Relaxed point defects in GaAl3As4 (P-43m)

Each is one defect in a periodic cell, named by the atoms that it adds and removes. Nearby atoms may have rearranged, and its site needn't be the most stable one. Unless it was free, the lattice is the bulk crystal's, which may come from another functional.

One interstitial Pd atom (Al18As24Ga6Pd, charge +4), relaxed in r2SCAN:
49
Lattice="-5.6759 -5.6759 5.6759 -5.6759 5.6759 5.6759 -5.6759 0 -11.3517" pbc="T T T"
As -7.102 -1.413 -9.899
As -7.121 1.407 -7.069
Al -8.546 -2.833 -5.76
Ga -5.529 0.074 -5.806
Al -8.537 2.818 -5.652
As -9.995 -4.268 -4.285
As -7.047 -1.383 -4.314
As -9.954 1.402 -4.256
As -4.271 1.423 -4.232
Al -11.45 -2.851 -2.874
Al -11.352 2.818 -2.851
Pd -8.502 -2.8 -2.844
Al -8.512 0.022 -2.849
Al -2.828 0.01 -2.836
Al -5.702 2.82 -2.817
As -15.573 -1.436 -1.437
As -4.244 -1.381 -1.406
As -12.783 1.423 -1.427
As -7.099 1.398 -1.406
As -9.911 4.21 -1.439
As -10.01 -1.398 -1.347
Ga -5.656 0.012 0.02
Al -8.5 2.812 0.001
Al -8.48 -2.839 0.076
Ga -11.47 0.056 0.1
As -12.796 -1.449 1.443
As -7.08 -1.386 1.429
As -9.93 1.41 1.417
As -4.253 1.435 1.413
As -7.122 4.257 1.423
Al -5.676 -2.829 2.83
Al -14.189 -0.041 2.838
Al -8.506 0.01 2.839
Al -2.855 0.014 2.831
Al -5.677 2.815 2.829
Al -11.255 2.836 2.869
As -9.915 -1.439 4.22
As -4.279 -1.387 4.247
As -7.089 -4.222 4.252
As -12.733 1.408 4.316
As -7.103 1.438 4.253
Ga -5.802 5.524 5.525
Al -8.511 -2.847 5.688
Ga -5.702 0.011 5.652
Al -8.508 2.84 5.658
Ga -11.196 -0.147 5.798
As -7.112 -1.388 7.077
As -9.926 1.459 7.095
Al -8.514 0.007 8.505

One interstitial Pd atom (Al18As24Ga6Pd, charge +3, atomic moments summing to 1.8 μB), relaxed in r2SCAN:
49
Lattice="-5.6759 -5.6759 5.6759 -5.6759 5.6759 5.6759 -5.6759 0 -11.3517" pbc="T T T"
As -7.137 1.413 -7.1
Ga -5.559 0.103 -5.799
Al -8.536 -2.821 -5.726
Al -8.535 2.834 -5.666
As -9.992 -4.31 -4.302
As -7.04 -1.368 -4.31
As -9.947 1.411 -4.263
As -4.257 1.422 -4.234
Al -11.349 2.835 -2.855
Al -11.425 -2.834 -2.849
Pd -8.509 -2.811 -2.846
Al -8.512 0.047 -2.843
Al -2.837 -0.009 -2.841
Al -5.686 2.834 -2.823
As -9.99 -1.392 -1.361
As -4.244 -1.406 -1.402
As -12.782 1.433 -1.439
As -7.09 1.412 -1.407
As -9.926 4.228 -1.428
Ga -5.661 0.003 0.006
Al -8.495 2.838 -0.002
Al -8.497 -2.83 0.056
Ga -11.46 0.115 0.106
As -12.773 -1.441 1.42
As -7.071 -1.408 1.425
As -1.44 -1.433 1.434
As -9.896 1.421 1.429
As -4.255 1.423 1.42
As -7.107 4.247 1.434
Al -5.678 -2.848 2.838
Al -14.189 -0.037 2.838
Al -8.498 -0.01 2.845
Al -2.861 -0.012 2.827
Al -11.292 2.848 2.85
Al -5.682 2.81 2.836
As -7.114 -4.237 4.239
As -9.916 -1.436 4.239
As -4.243 4.241 4.243
As -4.286 -1.408 4.251
As -12.718 1.369 4.309
As -7.101 1.421 4.255
Ga -5.796 5.567 5.558
Al -8.517 -2.856 5.687
Ga -5.694 0.005 5.662
Al -8.513 2.818 5.666
Ga -11.231 -0.107 5.787
As -7.108 -1.406 7.077
As -9.917 1.438 7.113
Al -8.515 -0.008 8.516

One interstitial Pd atom (Al36As48Ga12Pd, charge +2, atomic moments summing to 1.3 μB), relaxed in r2SCAN:
97
Lattice="5.6759 11.3517 5.6759 5.6759 5.6759 -11.3517 -5.6759 11.3517 -5.6759" pbc="T T T"
As 1.403 18.432 -15.607
Al 2.836 11.35 -14.187
Al 2.765 16.961 -14.112
As 4.246 12.783 -12.777
As 4.264 18.443 -12.758
As 1.376 15.566 -12.722
Ga 5.659 11.373 -11.34
Al 2.842 14.18 -11.328
Ga -0.012 17.042 -11.331
Al 2.82 19.888 -11.346
Ga 5.666 22.723 -11.334
As 4.255 9.921 -9.939
As 1.415 12.76 -9.929
As -1.428 15.596 -9.935
As 4.263 15.603 -9.927
As 1.431 18.45 -9.931
As 4.26 21.279 -9.933
Al 5.673 8.534 -8.497
Al 8.493 11.333 -8.491
Al 2.86 11.363 -8.528
Al 0.015 14.208 -8.522
Al 5.689 14.189 -8.51
Al 2.856 17.039 -8.519
Al 0.006 19.864 -8.506
Al 5.677 19.866 -8.509
Al 2.833 22.693 -8.513
Al 5.658 25.524 -8.516
As 4.256 7.087 -7.108
As 1.471 9.882 -7.143
As 7.079 9.936 -7.079
As -1.426 12.767 -7.122
As 4.255 12.776 -7.095
As 1.44 15.608 -7.119
As 7.1 15.601 -7.094
As 9.921 18.446 -7.105
As 4.26 18.452 -7.098
As 1.423 21.276 -7.094
As 7.099 21.282 -7.097
As 4.246 24.114 -7.101
Ga 0.088 11.28 -5.759
Al -2.92 14.253 -5.755
Ga 0.005 5.68 -5.679
Al 2.866 8.501 -5.665
Ga 5.675 11.37 -5.66
Al 2.852 14.214 -5.694
Al 8.513 14.18 -5.681
Ga 0.037 17.025 -5.71
Ga 5.681 17.025 -5.686
Al 2.835 19.858 -5.679
Al 8.508 19.858 -5.681
Ga 5.669 22.699 -5.683
As 1.421 7.106 -4.257
As -1.421 9.931 -4.25
As 4.265 9.93 -4.251
Pd -1.434 12.795 -4.254
As -1.411 15.604 -4.264
As 4.263 15.605 -4.255
As 9.931 15.599 -4.256
As 1.424 18.438 -4.255
As 7.1 18.439 -4.261
As 4.256 21.28 -4.26
As 1.449 12.775 -4.246
As 7.104 12.774 -4.246
Al 2.845 5.685 -2.854
Al -0.012 19.842 -2.853
Al 5.666 19.844 -2.863
Al 2.81 22.674 -2.853
Al 0.024 8.517 -2.813
Al 2.856 11.33 -2.813
Al 5.684 14.191 -2.839
Al 0.081 14.256 -2.762
Al 2.858 17.036 -2.846
Al 8.512 17.018 -2.846
As 1.368 4.292 -1.467
As 4.256 7.084 -1.422
As 1.443 9.917 -1.403
As 4.263 12.776 -1.423
As 7.097 15.609 -1.42
As 1.467 15.65 -1.372
As -1.426 18.438 -1.429
As 4.258 18.46 -1.417
As 1.404 21.263 -1.439
Al 2.855 8.496 0.014
Ga 0.032 11.328 0.018
Ga 5.674 11.342 -0.002
Al 2.861 14.181 0.018
Al 8.509 14.182 -0.009
Al 2.816 19.864 -0.02
As 1.429 7.083 1.427
As 4.261 9.922 1.418
As 1.428 12.777 1.429
As 7.098 12.77 1.417
As 4.257 15.622 1.418
As 1.429 18.46 1.43
Al 2.839 11.333 2.83
Al 5.651 14.175 2.811
Ga 5.656 11.321 5.641

One interstitial Pd atom (Al36As48Ga12Pd), relaxed in r2SCAN:
97
Lattice="5.6759 11.3517 5.6759 5.6759 5.6759 -11.3517 -5.6759 11.3517 -5.6759" pbc="T T T"
Al 0.016 14.198 -14.194
As 1.425 15.628 -12.781
Al 2.847 8.527 -11.351
Ga 0.013 11.367 -11.358
Al -2.829 14.197 -11.353
Al 2.842 14.201 -11.37
Ga 0.004 17.034 -11.355
Al 2.847 19.865 -11.385
As 4.258 21.285 -9.95
As 4.273 9.938 -9.937
As 1.432 12.79 -9.939
As -1.416 15.614 -9.938
As 4.263 15.587 -9.918
As 1.43 18.461 -9.946
Al 2.845 5.685 -8.517
Al 0.007 8.519 -8.52
Al 5.705 8.516 -8.522
Al -2.825 11.364 -8.517
Al 2.844 11.35 -8.53
Al -0.005 14.191 -8.524
Al 5.689 14.176 -8.504
Al 2.856 17.043 -8.534
Al 0.018 19.885 -8.531
Al 5.679 19.878 -8.52
Al 2.856 22.702 -8.519
As 4.266 7.107 -7.107
As 1.429 9.937 -7.111
As -1.417 12.784 -7.094
As 4.234 12.792 -7.103
As 1.442 15.609 -7.135
As 7.101 15.607 -7.098
As 4.263 18.461 -7.108
As 1.433 21.295 -7.102
As 7.104 21.292 -7.103
As 4.261 24.14 -7.106
As 7.025 10.015 -7.03
Ga 0.09 17.106 -5.767
Ga 0.006 5.689 -5.676
Al -2.824 8.527 -5.673
Al 2.841 8.516 -5.69
Ga 0.012 11.359 -5.686
Al -2.832 14.199 -5.661
Al 2.829 14.205 -5.67
Al 8.507 14.173 -5.685
Ga 5.683 17.036 -5.679
Al 2.861 19.886 -5.682
Ga 5.601 11.422 -5.603
As 1.429 7.108 -4.257
As -1.418 9.96 -4.26
As -4.331 12.71 -4.348
As 1.413 12.789 -4.255
As 4.26 15.616 -4.259
As 9.913 15.589 -4.258
As -1.335 15.699 -4.346
As 1.454 18.468 -4.259
As 7.108 18.458 -4.261
As 4.271 21.3 -4.261
As 4.231 9.935 -4.244
As 7.1 12.789 -4.232
Al -0.002 8.528 -2.853
Al 0 19.851 -2.852
Al 0.016 2.849 -2.844
Al -2.831 5.681 -2.844
Al 2.84 5.67 -2.846
Al -2.833 11.391 -2.842
Al 2.827 11.369 -2.832
Pd -2.809 14.179 -2.845
Al -0.025 14.195 -2.839
Al 5.68 14.211 -2.826
Al -2.83 17.004 -2.846
Al 2.843 17.024 -2.834
As 4.261 7.116 -1.456
As 1.433 21.268 -1.45
As 1.424 4.267 -1.417
As -1.417 7.111 -1.437
As 1.445 9.913 -1.426
As 4.255 12.785 -1.425
As 1.415 15.612 -1.425
As 7.106 15.622 -1.416
As -1.423 18.444 -1.432
As 4.256 18.46 -1.428
As -1.328 12.697 -1.34
Ga 0.003 5.691 -0.008
Al 2.858 8.501 0.001
Ga 5.682 11.358 -0.004
Al 2.842 14.201 -0.006
Ga 0.008 17.038 -0.001
Ga 0.09 11.27 0.079
As 1.433 7.096 1.421
As 4.263 9.931 1.415
As 1.446 12.785 1.436
As 7.104 12.779 1.416
As 4.262 15.615 1.416
As 1.434 18.461 1.415
Al 2.846 11.345 2.837
As 4.245 12.79 4.231
Ga 5.605 11.277 5.593

One interstitial Pd atom (Al36As48Ga12Pd, charge +1, atomic moments summing to 0.7 μB), relaxed in r2SCAN:
97
Lattice="5.6759 11.3517 5.6759 5.6759 5.6759 -11.3517 -5.6759 11.3517 -5.6759" pbc="T T T"
As 1.331 18.443 -15.618
Al 2.735 16.98 -14.162
As 4.241 12.781 -12.768
As 1.375 15.575 -12.739
Al 2.825 19.88 -11.372
Ga 5.661 11.367 -11.338
Al -2.834 14.18 -11.348
Al 2.832 14.186 -11.333
Ga -0.011 17.035 -11.331
Ga 5.673 22.715 -11.344
As 4.241 9.934 -9.94
As 1.406 12.774 -9.919
As -1.423 15.599 -9.922
As 4.267 15.604 -9.94
As 1.445 18.444 -9.938
As 4.254 21.276 -9.947
Al 5.636 8.52 -8.5
Al 8.5 11.334 -8.501
Al 2.847 11.363 -8.524
Al 0.011 14.208 -8.495
Al 5.696 14.187 -8.526
Al 2.864 17.032 -8.519
Al 0.024 19.858 -8.515
Al 5.673 19.865 -8.52
Al 2.835 22.69 -8.52
Al 8.51 22.699 -8.508
Al 5.654 25.525 -8.521
As 4.241 7.088 -7.089
As 1.464 9.894 -7.123
As 7.077 9.926 -7.104
As -1.42 12.772 -7.077
As 4.27 12.777 -7.118
As 1.453 15.606 -7.105
As 7.1 15.605 -7.104
As 4.264 18.454 -7.096
As 9.902 18.451 -7.121
As 1.431 21.276 -7.094
As 7.085 21.286 -7.099
As 4.244 24.114 -7.103
Ga 0.002 5.675 -5.673
Al 2.853 8.496 -5.652
Ga 0.119 11.301 -5.698
Ga 5.676 11.357 -5.676
Al -2.945 14.235 -5.711
Al 2.89 14.204 -5.691
Al 8.502 14.176 -5.682
Ga 0.036 17.025 -5.702
Ga 5.694 17.032 -5.68
Ga 11.294 17.007 -5.699
Al 2.843 19.861 -5.672
Al 8.504 19.866 -5.685
Ga 5.668 22.704 -5.674
As 4.279 9.919 -4.257
As 7.097 12.766 -4.255
As -1.409 15.607 -4.267
As 4.283 15.614 -4.254
As 9.909 15.592 -4.256
As 7.109 18.449 -4.254
As 1.411 7.103 -4.247
As -1.424 9.924 -4.246
Pd -1.437 12.798 -4.249
As 1.532 12.776 -4.241
As 1.425 18.446 -4.249
As 4.256 21.284 -4.246
Al 2.84 5.681 -2.846
Al 0.011 8.513 -2.811
Al 2.895 11.327 -2.814
Al 0.108 14.23 -2.811
Al 5.69 14.187 -2.833
Al 2.862 17.033 -2.848
Al 8.507 17.015 -2.833
Al -0.009 19.852 -2.843
Al 5.674 19.851 -2.85
Al 2.823 22.68 -2.818
As 1.374 4.289 -1.456
As 4.269 7.087 -1.434
As 1.45 9.921 -1.422
As -1.418 12.769 -1.45
As 4.279 12.774 -1.409
As 1.463 15.641 -1.39
As 7.099 15.603 -1.408
As -1.429 18.439 -1.429
As 4.258 18.458 -1.419
As 1.396 21.277 -1.419
Al 2.864 8.501 -0.002
Ga 0.022 11.329 -0.017
Ga 5.695 11.346 0.009
Al 2.857 14.179 0.011
Al 2.821 19.865 -0.016
As 1.443 7.092 1.413
As 4.265 9.927 1.414
As 1.414 12.774 1.41
As 7.114 12.77 1.437
As 4.253 15.615 1.421
As 1.427 18.455 1.428
Al 2.829 11.338 2.818
Al 5.657 14.176 2.822
